Relaxed point defects in Ga8BiAs7 (F-43m)

Each is one defect in a periodic cell, named by the atoms that it adds and removes. Nearby atoms may have rearranged, and its site needn't be the most stable one. Unless it was free, the lattice is the bulk crystal's, which may come from another functional.

Hf in place of one Ga atom (As28Bi4Ga31Hf, charge +1), relaxed in r2SCAN:
64
Lattice="0 11.5072 0 -11.5072 0 0 0 0 11.5072" pbc="T T T"
Bi -11.498 0.009 0.003
As -5.749 0.01 0.005
As -2.864 2.86 0.018
As -11.495 5.757 0.005
As -8.647 8.643 0.018
As -2.868 8.636 0.005
Ga -4.317 1.426 1.436
Ga -1.421 4.323 1.429
Ga -10.08 7.19 1.437
Ga -7.184 10.086 1.429
Ga -9.989 1.52 1.507
Ga -7.259 4.246 1.497
Ga -4.241 7.267 1.501
Ga -1.5 10.005 1.505
As -8.629 0.007 2.873
As -2.861 0.005 2.867
As -11.501 2.879 2.874
As -5.756 2.867 2.856
As -8.638 5.75 2.856
As -2.873 5.756 2.859
As -11.501 8.645 2.869
As -5.751 8.636 2.859
Ga -7.259 1.511 4.235
Ga -9.996 4.25 4.235
Ga -1.485 7.256 4.204
Ga -4.25 10.023 4.205
Ga -1.422 1.432 4.312
Ga -4.289 4.279 4.27
Ga -7.226 7.216 4.269
Ga -10.074 10.085 4.313
As -11.504 0.003 5.748
As -8.65 2.858 5.739
As -2.874 2.862 5.746
As -5.821 5.685 5.659
Bi -11.505 5.757 5.75
As -8.644 8.631 5.746
As -2.855 8.652 5.733
Bi -5.752 0.002 5.75
Ga -10.077 1.427 7.185
Ga -1.471 4.193 7.241
Ga -7.23 4.277 7.186
Hf -4.359 7.148 7.229
Ga -7.312 10.031 7.241
Ga -1.407 10.1 7.202
Ga -4.242 1.509 7.261
Ga -9.998 7.266 7.261
As -8.637 0.021 8.637
As -2.865 0.018 8.63
As -11.485 2.866 8.637
As -5.752 2.872 8.623
As -8.637 5.754 8.622
As -11.488 8.644 8.63
As -2.786 5.687 8.696
As -5.819 8.718 8.698
Ga -1.497 1.517 9.999
Ga -4.242 4.197 10.026
Ga -7.312 7.263 10.026
Ga -9.988 10.011 9.999
Ga -7.181 1.44 10.078
Ga -10.067 4.325 10.078
Ga -1.388 7.222 10.102
Ga -4.283 10.116 10.105
As -8.625 2.881 11.503
Bi -5.748 5.759 11.496

Hf in place of one Ga atom (As28Bi4Ga31Hf, charge -1), loosely relaxed in r2SCAN:
64
Lattice="0 11.5072 0 -11.5072 0 0 0 0 11.5072" pbc="T T T"
As -2.914 8.627 0.004
Bi -11.317 0.173 0.156
Bi -6.003 5.495 0.204
Ga -4.325 1.47 1.415
Ga -1.552 4.421 1.366
Ga -4.336 7.187 1.414
Ga -10.112 7.302 1.405
Ga -7.14 10.032 1.376
Ga -1.497 10.072 1.425
Ga -7.702 3.959 1.848
Hf -9.686 1.898 1.859
As -2.888 0.019 2.835
As -5.698 8.646 2.837
As -5.745 2.86 2.901
As -0.283 2.915 2.862
As -2.923 5.816 2.87
As -8.658 5.994 2.895
As -0.063 8.679 2.851
As -8.563 11.349 2.937
Ga -9.703 4.036 3.894
Ga -4.178 9.983 4.206
Ga -7.178 1.437 4.289
Ga -4.325 4.328 4.306
Ga -1.453 7.217 4.26
Ga -7.175 7.309 4.326
Ga -10.113 10.019 4.347
Ga -1.548 1.427 4.371
Bi -11.379 5.58 5.595
As -0.021 0.017 5.737
As -8.574 2.841 5.745
As -5.766 5.794 5.725
As -2.839 8.613 5.746
As -2.917 2.903 5.781
As -8.658 8.64 5.786
Bi -5.699 11.404 5.813
Ga -10.092 1.468 7.167
Ga -7.187 4.34 7.164
Ga -1.529 4.318 7.218
Ga -10.056 7.22 7.202
Ga -4.327 7.208 7.184
Ga -1.439 10.083 7.193
Ga -4.219 1.505 7.28
Ga -7.308 9.955 7.309
As -8.655 0.008 8.592
As -5.724 2.906 8.578
As -0.053 2.906 8.576
As -8.633 5.794 8.58
As -2.912 5.77 8.636
As -11.504 8.653 8.625
As -2.84 0.013 8.672
As -5.777 8.6 8.667
Ga -7.152 1.431 9.944
Ga -10.127 4.384 9.946
Ga -4.326 4.311 10.026
Ga -10.027 10.067 10.016
Ga -1.428 1.502 10.055
Ga -7.222 7.167 10.054
Ga -1.466 7.228 10.052
Ga -4.321 10.07 10.061
As -8.672 2.87 11.21
As -8.623 8.646 11.446
As -5.758 0.032 11.469
As -2.895 2.897 11.456
As -0.01 5.796 11.478

Hf in place of one Ga atom (As28Bi4Ga31Hf, atomic moments summing to 0.6 μB), relaxed in r2SCAN:
64
Lattice="0 11.5072 0 -11.5072 0 0 0 0 11.5072" pbc="T T T"
As -5.752 0.017 0.011
As -8.617 2.887 -0.001
As -2.87 2.868 0.012
As -11.485 5.755 0.012
As -8.644 8.635 0.012
Ga -4.318 1.436 1.437
Ga -1.431 4.327 1.431
Ga -10.07 7.185 1.437
Ga -7.18 10.07 1.431
Ga -9.987 1.52 1.503
Ga -7.249 4.261 1.499
Ga -4.24 7.269 1.506
Ga -1.505 10.002 1.498
As -8.626 0 2.866
As -2.862 0.014 2.862
As -5.751 2.878 2.865
As 0 2.879 2.868
As -8.63 5.759 2.864
As -2.877 5.759 2.873
As -11.489 8.646 2.857
As -5.754 8.625 2.877
Ga -7.262 1.509 4.227
Ga -9.998 4.246 4.224
Ga -1.476 7.27 4.2
Ga -4.24 10.023 4.201
Ga -1.424 1.433 4.32
Ga -4.31 4.301 4.31
Ga -7.203 7.182 4.319
Ga -10.076 10.087 4.318
As -8.669 2.842 5.721
As -5.812 5.677 5.729
Bi 0.001 5.75 5.747
As -8.643 8.637 5.745
As -2.815 8.687 5.694
Bi -5.755 11.505 5.747
As -11.503 0.007 5.753
As -2.87 2.868 5.751
Ga -10.078 1.426 7.181
Ga -7.243 4.264 7.166
Hf -4.329 7.194 7.203
Ga -1.408 10.092 7.199
Ga -4.241 1.509 7.262
Ga -1.475 4.199 7.266
Ga -10 7.268 7.261
Ga -7.31 10.029 7.261
As -8.646 0.025 8.633
As -2.869 0.013 8.633
As -11.478 2.86 8.634
As -5.757 2.87 8.62
As -8.642 5.749 8.62
As -11.493 8.635 8.639
As -2.804 5.693 8.677
As -5.823 8.715 8.7
Ga -1.505 1.521 9.994
Ga -4.238 4.201 10.002
Ga -7.311 7.263 10.01
Ga -9.988 10.002 9.994
Ga -7.183 1.439 10.075
Ga -10.067 4.323 10.079
Ga -1.404 7.18 10.096
Ga -4.31 10.107 10.103
Bi -11.5 0.008 11.501
Bi -5.74 5.764 11.481
As -2.871 8.63 11.5

Hf in place of one Ga atom (As28Bi4Ga31Hf, charge +1), relaxed in HSE06:
64
Lattice="0 11.5072 0 -11.5072 0 0 0 0 11.5072" pbc="T T T"
Bi -11.499 0.008 0.003
As -5.76 0.02 0.01
As -2.87 2.864 0.008
As -11.486 5.746 0.01
As -8.643 8.637 0.009
As -2.871 8.635 0.003
Ga -4.313 1.428 1.437
Ga -1.428 4.32 1.428
Ga -10.078 7.193 1.437
Ga -7.187 10.079 1.428
Ga -9.989 1.518 1.51
Ga -7.26 4.246 1.503
Ga -4.243 7.264 1.499
Ga -1.503 10.003 1.507
As -8.624 0.005 2.871
As -2.866 0.003 2.871
As -11.502 2.884 2.872
As -5.753 2.866 2.861
As -8.64 5.753 2.861
As -2.871 5.759 2.86
As -11.503 8.64 2.871
As -5.748 8.636 2.861
Ga -7.26 1.511 4.239
Ga -9.996 4.247 4.24
Ga -1.488 7.256 4.215
Ga -4.25 10.02 4.215
Ga -1.423 1.435 4.309
Ga -4.288 4.284 4.272
Ga -7.223 7.218 4.271
Ga -10.072 10.083 4.31
As -11.498 0.008 5.742
Bi -5.748 0.002 5.746
As -8.643 2.863 5.748
As -2.877 2.861 5.744
As -5.817 5.689 5.666
Bi -11.505 5.759 5.746
As -8.644 8.63 5.745
As -2.856 8.652 5.744
Ga -10.077 1.429 7.186
Ga -1.473 4.201 7.232
Ga -7.225 4.282 7.193
Hf -4.361 7.144 7.221
Ga -7.303 10.033 7.233
Ga -1.4 10.106 7.2
Ga -4.244 1.505 7.258
Ga -10.001 7.264 7.258
As -8.638 0.013 8.633
As -2.87 0.009 8.627
As -11.493 2.868 8.634
As -5.748 2.873 8.623
As -8.634 5.759 8.623
As -11.497 8.637 8.627
As -2.789 5.698 8.689
As -5.808 8.715 8.689
Ga -1.502 1.511 9.997
Ga -4.247 4.21 10.024
Ga -7.298 7.259 10.025
Ga -9.995 10.005 9.997
Ga -7.186 1.443 10.07
Ga -10.062 4.32 10.071
Ga -1.383 7.216 10.115
Ga -4.29 10.123 10.115
As -8.625 2.88 11.505
Bi -5.75 5.757 11.499

Hf in place of one Ga atom (As28Bi4Ga31Hf, atomic moments summing to 0.6 μB), relaxed in HSE06:
64
Lattice="0 11.5072 0 -11.5072 0 0 0 0 11.5072" pbc="T T T"
Bi -11.504 0.005 -0.001
As -5.757 0.018 0.021
As -8.62 2.883 0.002
As -11.48 5.746 0.022
As -8.644 8.635 0.007
Ga -4.315 1.444 1.437
Ga -1.437 4.323 1.433
Ga -10.067 7.191 1.438
Ga -7.182 10.064 1.436
Ga -9.991 1.516 1.505
Ga -7.25 4.258 1.501
Ga -4.243 7.265 1.503
Ga -1.509 9.996 1.499
As -8.624 0.002 2.869
As -2.867 0.012 2.859
As -5.752 2.877 2.871
As -0.001 2.879 2.868
As -8.639 5.752 2.863
As -2.871 5.766 2.875
As -11.49 8.642 2.858
As -5.746 8.627 2.879
Ga -7.257 1.505 4.24
Ga -10.003 4.245 4.236
Ga -1.472 7.274 4.214
Ga -4.236 10.025 4.214
Ga -1.43 1.436 4.315
Ga -4.302 4.299 4.301
Ga -7.213 7.186 4.302
Ga -10.067 10.078 4.312
As -11.49 0.013 5.738
As -8.658 2.85 5.736
As -5.825 5.674 5.701
As -2.809 8.691 5.702
As -2.873 2.868 5.752
Bi -0.008 5.747 5.75
As -8.641 8.633 5.751
Bi -5.756 11.494 5.752
Ga -10.079 1.429 7.182
Ga -7.232 4.273 7.167
Hf -4.343 7.193 7.192
Ga -1.396 10.104 7.182
Ga -4.246 1.5 7.254
Ga -1.483 4.206 7.271
Ga -10.009 7.263 7.256
Ga -7.305 10.024 7.268
As -8.647 0.024 8.633
As -2.871 0.004 8.625
As -11.48 2.865 8.634
As -5.754 2.868 8.619
As -8.638 5.753 8.619
As -11.503 8.634 8.63
As -2.8 5.709 8.678
As -5.816 8.714 8.703
Ga -1.504 1.513 9.99
Ga -4.24 4.219 9.998
Ga -7.3 7.265 10.013
Ga -9.997 10.001 9.993
Ga -7.183 1.44 10.075
Ga -10.06 4.322 10.076
Ga -1.395 7.177 10.104
Ga -4.31 10.112 10.108
As -2.873 2.872 11.505
Bi -5.744 5.762 11.485
As -2.875 8.627 11.5

Hf in place of one Ga atom (As28Bi4Ga31Hf, charge -1), relaxed in HSE06:
64
Lattice="0 11.5072 0 -11.5072 0 0 0 0 11.5072" pbc="T T T"
As -8.625 2.896 0.022
Bi -11.501 11.502 0.03
As -5.794 0.092 0.08
As -2.832 2.864 0.055
As -8.645 8.613 0.057
As -2.916 8.724 0.069
Ga -1.309 4.385 1.371
Ga -10.103 7.077 1.396
Ga -9.978 1.518 1.525
Ga -4.285 1.465 1.485
Ga -7.234 4.235 1.534
Ga -4.23 7.264 1.514
Ga -7.187 10.07 1.456
Ga -1.476 9.979 1.56
As -8.61 0.008 2.897
As -2.847 0 2.881
As -11.48 2.898 2.876
As -5.718 2.9 2.925
As -8.6 5.746 2.89
As -2.837 5.745 2.851
As -11.434 8.606 2.866
As -5.751 8.62 2.886
Ga -1.446 7.248 4.188
Ga -4.232 10.012 4.215
Ga -1.401 1.436 4.28
Ga -7.232 1.511 4.267
Ga -9.963 4.243 4.258
Ga -4.279 4.359 4.348
Ga -7.182 7.181 4.336
Ga -10.053 10.072 4.326
As -11.46 0.049 5.728
As -2.87 2.812 5.716
As -2.76 8.688 5.67
As -8.602 2.875 5.777
Bi -0.008 5.716 5.77
As -5.745 5.785 5.79
As -8.645 8.604 5.768
Bi -5.756 11.465 5.784
Ga -10.025 1.423 7.206
Ga -1.417 4.042 7.22
Ga -7.176 4.326 7.216
Ga -1.343 10.127 7.173
Ga -4.236 1.492 7.28
Ga -10.009 7.235 7.285
Ga -7.3 9.964 7.296
Hf -4.081 7.226 7.391
As -5.766 2.844 8.648
As -2.752 5.424 8.649
As -11.47 8.657 8.629
As -2.87 11.494 8.645
As -11.421 2.825 8.683
As -8.644 5.734 8.663
As -8.624 11.494 8.661
As -5.794 8.706 8.758
Ga -2.223 7.9 9.359
Ga -1.507 1.501 10.006
Ga -7.312 7.267 10.036
Ga -9.985 9.986 10.034
Ga -7.216 1.454 10.099
Ga -4.243 4.145 10.053
Ga -10.118 4.379 10.189
Ga -4.368 10.174 10.184
As -0.104 5.9 11.38
Bi -5.739 5.747 11.502

Se in place of one Bi atom (As56Bi7Ga64Se, charge +1), relaxed in r2SCAN:
128
Lattice="-11.5072 0 11.5072 0 11.5072 11.5072 -11.5072 11.5072 0" pbc="T T T"
As -2.849 2.847 0.016
As -8.659 8.657 0.019
As -2.846 0.014 2.847
As -0.015 2.847 2.85
As -5.755 2.876 2.878
As -8.628 5.747 2.881
As -2.876 5.752 2.877
As -5.751 8.627 2.879
As -11.49 8.657 2.851
As -8.655 11.489 2.854
Ga -4.319 4.319 4.32
Ga -7.186 7.186 4.321
Ga -10.073 10.072 4.335
Ga -12.941 12.94 4.333
As -8.631 2.875 5.754
As -2.878 2.876 5.756
Bi -11.511 5.756 5.754
As -5.753 5.751 5.754
As -14.384 8.632 5.753
As -8.628 8.626 5.758
As -2.879 8.627 5.752
As -11.506 11.507 5.759
Bi -5.754 11.509 5.754
As -8.634 14.382 5.753
Ga -7.188 4.319 7.188
Ga -4.32 7.186 7.187
Ga -12.943 10.072 7.191
Ga -10.072 12.942 7.192
Ga -9.998 7.265 7.268
Ga -7.265 10 7.266
Ga -15.75 13.015 7.266
Ga -13.014 15.75 7.264
As -5.754 2.875 8.632
As -2.88 5.748 8.629
As -14.383 5.751 8.633
As -8.631 5.751 8.631
As -17.263 8.632 8.633
As -11.507 8.63 8.631
As -5.756 8.626 8.629
As -14.385 11.507 8.631
As -8.631 11.505 8.632
As -11.508 14.383 8.63
As -5.753 14.382 8.635
As -8.634 17.262 8.634
As -8.662 0.013 8.662
As -11.494 2.849 8.659
As -0.018 8.657 8.66
As -2.853 11.489 8.656
Ga -7.268 7.266 9.998
Ga -9.997 9.996 9.997
Ga -13.021 13.02 9.995
Ga -15.752 15.75 10.001
Ga -10.076 4.331 10.076
Ga -12.943 7.191 10.073
Ga -15.824 10.073 10.073
Ga -4.334 10.073 10.074
Ga -18.684 12.939 10.077
Ga -7.191 12.942 10.073
Ga -10.073 15.824 10.073
Ga -12.943 18.68 10.074
Se -11.509 0.006 11.508
As -8.66 2.848 11.495
Bi -17.26 5.756 11.504
As -11.508 5.758 11.508
Bi -5.755 5.756 11.511
As -14.383 8.631 11.509
As -8.631 8.63 11.507
As -2.848 8.659 11.491
As -17.257 11.506 11.509
Bi -11.507 11.509 11.507
As -5.758 11.507 11.507
As -14.385 14.384 11.507
As -8.63 14.383 11.509
As -11.507 17.256 11.508
Ga -12.939 4.331 12.94
Ga -10.072 7.191 12.943
Ga -18.682 10.073 12.943
Ga -7.19 10.072 12.943
Ga -15.824 12.942 12.943
Ga -4.332 12.94 12.941
Ga -12.942 15.824 12.943
Ga -10.073 18.68 12.944
Ga -15.747 7.266 13.017
Ga -13.017 9.998 13.018
Ga -21.546 12.971 12.978
Ga -9.995 13.019 13.021
Ga -18.784 15.738 13.023
Ga -7.263 15.75 13.014
Ga -15.734 18.788 13.026
Ga -12.972 21.546 12.975
As -8.632 5.751 14.384
As -11.508 8.631 14.383
As -5.752 8.632 14.384
As -14.384 11.505 14.384
As -8.631 11.506 14.384
As -17.262 14.382 14.382
As -11.507 14.383 14.385
As -14.383 17.261 14.382
Ga -13.016 7.266 15.747
Ga -15.749 10 15.75
Ga -18.786 13.027 15.737
Ga -7.266 13.016 15.75
Ga -21.5 15.737 15.738
Ga -13.027 18.788 15.735
Ga -15.735 21.5 15.736
Ga -10.072 10.073 15.825
Ga -12.942 12.942 15.825
Ga -10.001 15.749 15.752
Ga -15.83 15.83 15.831
Ga -18.692 18.692 15.832
Bi -11.504 5.757 17.26
As -8.632 8.632 17.264
As -11.509 11.506 17.257
As -14.382 14.382 17.262
As -17.262 17.259 17.263
Bi -17.262 23.01 17.261
Ga -12.942 10.074 18.682
Ga -10.076 12.94 18.684
Ga -18.693 15.83 18.694
Ga -15.831 18.692 18.693
Ga -15.736 13.026 18.787
Ga -13.023 15.738 18.784
Ga -21.498 18.788 18.789
Ga -18.787 21.5 18.788
Ga -12.975 12.971 21.547
Ga -15.737 15.737 21.501
Ga -18.789 18.789 21.498
Ga -21.549 21.544 21.55

Si in place of one Ga atom (As28Bi4Ga31Si, charge -1), loosely relaxed in r2SCAN:
64
Lattice="0 11.5072 0 -11.5072 0 0 0 0 11.5072" pbc="T T T"
Bi -11.321 0.187 0.24
Bi -6.018 5.49 0.316
Ga -4.278 1.443 1.414
Ga -1.423 4.343 1.377
Ga -10.065 7.229 1.414
Ga -4.302 7.206 1.431
Ga -1.498 10.01 1.438
Ga -7.165 10.085 1.377
Si -9.591 1.917 1.745
Ga -7.789 3.718 1.964
As -2.837 5.782 2.839
As -0.016 8.644 2.845
As -5.726 8.67 2.84
As -2.863 11.492 2.845
As -8.558 0.046 2.878
As -5.69 2.827 2.916
As -11.462 2.95 2.878
As -8.681 5.817 2.916
Ga -1.483 7.269 4.245
Ga -4.239 10.025 4.246
Ga -1.417 1.428 4.264
Ga -7.168 1.482 4.332
Ga -10.025 4.339 4.332
Ga -4.278 4.339 4.275
Ga -7.169 7.229 4.276
Ga -10.079 10.09 4.264
As -11.49 0.018 5.716
As -8.603 2.905 5.739
As -2.866 2.875 5.704
As -5.734 5.773 5.701
As -8.632 8.641 5.704
As -2.865 8.643 5.743
Bi -0.06 5.785 5.882
Bi -5.723 11.448 5.883
Ga -10.051 1.457 7.151
Ga -7.162 4.346 7.16
Ga -4.315 7.192 7.172
Ga -1.414 10.093 7.171
Ga -4.171 1.531 7.292
Ga -1.611 4.209 7.304
Ga -9.977 7.336 7.292
Ga -7.298 9.896 7.304
As -5.707 2.926 8.603
As -0.031 2.868 8.573
As -8.582 5.801 8.604
As -8.639 11.477 8.573
As -2.805 0.013 8.663
As -2.937 5.754 8.668
As -5.753 8.571 8.668
As -11.494 8.702 8.663
Ga -7.159 1.394 9.926
Ga -10.113 4.349 9.927
Ga -1.431 7.199 10.039
Ga -4.309 10.077 10.039
Ga -1.409 1.487 10.072
Ga -4.346 4.332 10.113
Ga -7.176 7.162 10.113
Ga -10.02 10.099 10.072
As -8.664 2.844 11.241
As -5.737 0.031 11.459
As -2.861 2.895 11.474
As -11.477 5.771 11.459
As -8.613 8.646 11.473
As -2.89 8.617 11.474

Si in place of one Ga atom (As56Bi8Ga63Si, charge +1), relaxed in r2SCAN:
128
Lattice="-11.5072 0 11.5072 0 11.5072 11.5072 -11.5072 11.5072 0" pbc="T T T"
Bi -5.756 5.753 0.002
As -5.755 2.877 2.877
As -2.866 5.744 2.878
As -8.628 5.75 2.879
As -5.76 8.638 2.879
Ga -4.32 4.318 4.318
Ga -7.187 7.185 4.319
Ga -10.1 10.076 4.326
Ga -12.936 12.912 4.326
Bi -0.009 5.743 5.74
As -8.627 8.637 5.748
Bi -5.763 11.499 5.744
As -14.374 14.383 5.746
Bi -5.756 0.003 5.752
As -8.63 2.877 5.752
As -5.752 5.752 5.755
As -14.384 8.63 5.755
As -2.876 8.629 5.754
As -11.504 11.507 5.77
As -8.625 14.389 5.769
Ga -7.188 4.318 7.186
Ga -4.319 7.186 7.187
Ga -12.946 10.069 7.196
Ga -10.07 12.944 7.201
Ga -10 7.264 7.264
Ga -7.266 9.997 7.27
Ga -15.75 13.016 7.264
Ga -13.017 15.747 7.268
As -8.629 5.745 8.639
As -14.384 5.755 8.632
As -2.877 5.751 8.63
As -17.259 8.631 8.632
As -11.503 8.631 8.632
As -5.752 8.628 8.63
As -0.001 8.631 8.633
As -14.383 11.51 8.631
As -8.628 11.505 8.634
As -2.875 11.504 8.632
As -17.268 14.383 8.64
As -11.507 14.385 8.633
As -5.754 14.382 8.634
As -8.632 17.26 8.634
Ga -7.269 7.272 9.995
Ga -9.997 9.999 9.998
Ga -13.017 13.02 9.997
Ga -15.746 15.747 9.997
Ga -10.101 4.326 10.076
Ga -12.946 7.197 10.069
Ga -15.818 10.069 10.068
Ga -4.324 10.075 10.077
Ga -18.689 12.913 10.078
Ga -7.189 12.943 10.078
Ga -10.071 15.825 10.077
Ga -12.938 18.69 10.077
Bi -5.767 5.742 11.498
As -11.506 5.77 11.507
As -14.383 8.631 11.511
As -8.629 8.634 11.507
As -2.874 8.632 11.508
As -17.245 11.507 11.509
Bi -11.507 11.508 11.507
As -5.755 11.507 11.508
Bi -0.018 11.495 11.492
As -14.381 14.386 11.507
As -8.629 14.383 11.51
As -2.887 14.388 11.507
As -11.506 17.258 11.508
As -8.628 20.129 11.509
As -20.164 14.357 11.558
Ga -12.937 4.326 12.913
Ga -10.07 7.201 12.943
Ga -18.689 10.078 12.914
Ga -7.189 10.078 12.943
Ga -15.814 12.943 12.943
Ga -4.33 12.942 12.941
Ga -12.937 15.825 12.943
Ga -10.072 18.684 12.942
Ga -15.75 7.264 13.015
Ga -13.016 9.999 13.018
Si -21.523 12.999 12.999
Ga -9.995 13.02 13.019
Ga -7.265 15.749 13.018
Ga -15.755 18.767 13.023
Ga -18.766 15.756 13.051
Ga -13.03 21.491 13.053
As -8.625 5.768 14.39
As -11.507 8.634 14.384
As -5.754 8.633 14.383
As -14.38 11.505 14.386
As -8.631 11.509 14.384
As -2.885 11.507 14.387
As -20.164 11.559 14.358
As -22.963 14.357 14.358
As -17.245 14.388 14.389
As -11.505 14.383 14.385
As -14.381 17.26 14.382
As -11.505 20.128 14.386
Ga -13.019 7.271 15.745
Ga -15.745 9.997 15.748
Ga -7.267 13.02 15.747
Ga -9.996 15.749 15.749
Ga -10.071 10.078 15.825
Ga -12.937 12.942 15.825
Ga -18.766 13.053 15.755
Ga -21.47 15.756 15.756
Ga -15.819 15.836 15.836
Ga -18.686 18.704 15.836
Ga -13.025 18.769 15.755
Ga -15.755 21.499 15.757
As -8.632 8.632 17.261
As -11.506 11.507 17.259
As -14.38 14.382 17.26
As -17.259 17.263 17.264
Bi -11.506 17.259 17.258
Ga -12.937 10.076 18.69
Ga -10.073 12.942 18.685
Ga -18.686 15.836 18.704
Ga -15.827 18.696 18.696
Ga -15.753 13.025 18.768
Ga -13.024 15.758 18.767
Ga -21.499 18.767 18.768
Ga -18.765 21.499 18.768
As -8.628 11.507 20.13
As -11.507 14.388 20.127
Ga -13.034 13.055 21.487
Ga -15.755 15.758 21.499
Ga -18.767 18.77 21.498
Ga -21.472 21.492 21.492

Si in place of one Ga atom (As28Bi4Ga31Si, charge -1), loosely relaxed in HSE06:
64
Lattice="0 11.5072 0 -11.5072 0 0 0 0 11.5072" pbc="T T T"
Bi -11.299 0.209 0.264
Bi -6.03 5.478 0.324
Ga -4.28 1.443 1.406
Ga -1.433 4.342 1.378
Ga -10.064 7.227 1.406
Ga -4.315 7.193 1.415
Ga -1.482 10.026 1.421
Ga -7.165 10.075 1.378
Si -9.57 1.938 1.767
Ga -7.778 3.729 1.965
As -2.846 5.786 2.838
As -0.015 8.645 2.837
As -5.721 8.661 2.838
As -2.862 11.492 2.837
As -8.564 0.042 2.869
As -5.682 2.834 2.912
As -11.466 2.944 2.869
As -8.674 5.826 2.912
Ga -1.486 7.273 4.24
Ga -4.235 10.022 4.24
Ga -1.415 1.421 4.261
Ga -7.17 1.483 4.316
Ga -10.024 4.337 4.316
Ga -4.28 4.346 4.282
Ga -7.162 7.227 4.282
Ga -10.086 10.092 4.261
As -11.493 0.014 5.722
As -8.605 2.903 5.731
As -2.862 2.875 5.702
As -5.732 5.775 5.716
As -8.632 8.645 5.702
As -2.866 8.641 5.744
Bi -0.057 5.785 5.866
Bi -5.723 11.451 5.866
Ga -10.051 1.457 7.151
Ga -7.165 4.343 7.163
Ga -4.312 7.195 7.182
Ga -1.417 10.091 7.177
Ga -4.176 1.525 7.285
Ga -1.597 4.215 7.299
Ga -9.982 7.332 7.285
Ga -7.293 9.91 7.299
As -5.705 2.924 8.607
As -0.036 2.859 8.582
As -8.584 5.803 8.607
As -8.649 11.472 8.582
As -2.81 0.014 8.667
As -2.933 5.75 8.67
As -5.757 8.575 8.67
As -11.494 8.698 8.667
Ga -7.158 1.389 9.927
Ga -10.119 4.35 9.927
Ga -1.438 7.203 10.044
Ga -4.305 10.07 10.044
Ga -1.403 1.469 10.09
Ga -4.355 4.345 10.119
Ga -7.163 7.152 10.118
Ga -10.039 10.105 10.09
As -8.663 2.845 11.245
As -5.738 0.023 11.461
As -2.867 2.896 11.465
As -11.485 5.769 11.461
As -8.612 8.641 11.465
As -2.89 8.618 11.485

Te in place of one Bi atom (As56Bi7Ga64Te, charge +1), relaxed in r2SCAN:
128
Lattice="-11.5072 0 11.5072 0 11.5072 11.5072 -11.5072 11.5072 0" pbc="T T T"
As -2.872 2.872 0.01
Bi -5.754 5.756 0.003
As -8.637 8.636 0.015
As -2.868 0.014 2.868
As -5.756 2.876 2.878
As -0.01 2.871 2.872
As -8.628 5.746 2.881
As -2.876 5.754 2.876
As -11.491 8.635 2.871
As -5.749 8.627 2.879
As -8.633 11.493 2.875
Ga -4.318 4.32 4.319
Ga -7.187 7.187 4.32
Ga -10.074 10.076 4.34
Ga -12.937 12.939 4.338
As -2.878 8.628 5.75
Bi -5.754 0.003 5.753
As -8.631 2.876 5.753
Bi -11.505 5.757 5.754
As -5.752 5.752 5.753
Bi -0.003 5.756 5.752
As -14.385 8.632 5.753
As -8.628 8.626 5.759
As -11.506 11.507 5.764
Bi -5.755 11.504 5.753
As -14.385 14.384 5.757
As -8.632 14.384 5.755
Ga -7.186 4.32 7.187
Ga -4.319 7.187 7.187
Ga -12.944 10.071 7.192
Ga -10.071 12.944 7.194
Ga -9.999 7.267 7.271
Ga -7.267 10 7.268
Ga -15.748 13.015 7.269
Ga -13.013 15.748 7.266
As -8.638 0.01 8.638
As -11.497 2.873 8.634
As -14.385 5.755 8.63
As -8.631 5.752 8.631
As -17.26 8.63 8.63
As -11.507 8.631 8.632
As -5.757 8.626 8.628
As -0.015 8.636 8.636
As -14.383 11.506 8.632
As -8.632 11.505 8.632
As -2.875 11.494 8.632
As -17.261 14.382 8.631
As -11.507 14.382 8.632
As -5.755 14.384 8.632
As -14.387 17.254 8.629
As -8.632 17.26 8.632
Ga -7.27 7.268 9.998
Ga -9.998 9.998 9.997
Ga -13.019 13.019 9.996
Ga -15.75 15.747 10.001
Ga -10.078 4.336 10.078
Ga -12.944 7.193 10.071
Ga -15.822 10.071 10.071
Ga -4.339 10.077 10.075
Ga -18.679 12.937 10.079
Ga -7.193 12.944 10.071
Ga -10.071 15.821 10.071
Ga -12.939 18.675 10.075
Te -11.51 0.007 11.507
As -8.635 2.872 11.497
As -11.507 5.765 11.507
Bi -5.755 5.757 11.505
As -14.381 8.632 11.507
As -8.632 8.632 11.507
As -2.869 8.637 11.491
As -17.25 11.507 11.508
Bi -11.507 11.508 11.506
As -5.764 11.507 11.506
As -14.383 14.383 11.507
As -8.632 14.381 11.508
As -11.507 17.25 11.507
Ga -12.936 4.336 12.936
Ga -10.07 7.193 12.944
Ga -18.676 10.077 12.939
Ga -7.192 10.071 12.944
Ga -15.821 12.944 12.944
Ga -4.337 12.939 12.937
Ga -12.943 15.822 12.943
Ga -10.074 18.674 12.939
Ga -15.744 7.268 13.016
Ga -13.016 9.998 13.017
Ga -21.479 13.038 13.042
Ga -9.996 13.018 13.019
Ga -7.266 15.747 13.014
Ga -18.77 15.753 13.027
Ga -15.747 18.776 13.026
Ga -13.04 21.479 13.042
As -8.63 5.755 14.385
As -11.507 8.632 14.381
As -5.753 8.631 14.384
As -14.382 11.506 14.382
As -8.632 11.506 14.382
As -17.259 14.384 14.383
As -11.507 14.382 14.383
As -14.383 17.26 14.382
Ga -13.016 7.269 15.744
Ga -15.747 10.001 15.747
Ga -18.772 13.031 15.75
Ga -7.269 13.016 15.746
Ga -13.028 18.776 15.747
Ga -15.748 21.5 15.748
Ga -10.07 10.071 15.822
Ga -12.944 12.944 15.822
Ga -10.001 15.747 15.75
Ga -21.496 15.752 15.751
Ga -15.829 15.832 15.829
Ga -18.69 18.693 15.83
As -11.508 11.507 17.25
As -8.63 8.63 17.26
As -14.384 14.384 17.258
As -17.262 17.259 17.262
Ga -12.939 10.077 18.676
Ga -10.078 12.938 18.679
Ga -18.694 15.83 18.694
Ga -15.83 18.694 18.691
Ga -15.751 13.03 18.771
Ga -13.027 15.753 18.77
Ga -21.496 18.774 18.773
Ga -18.772 21.497 18.772
Ga -13.042 13.039 21.478
Ga -15.752 15.752 21.496
Ga -18.774 18.775 21.494
Ga -21.483 21.48 21.483
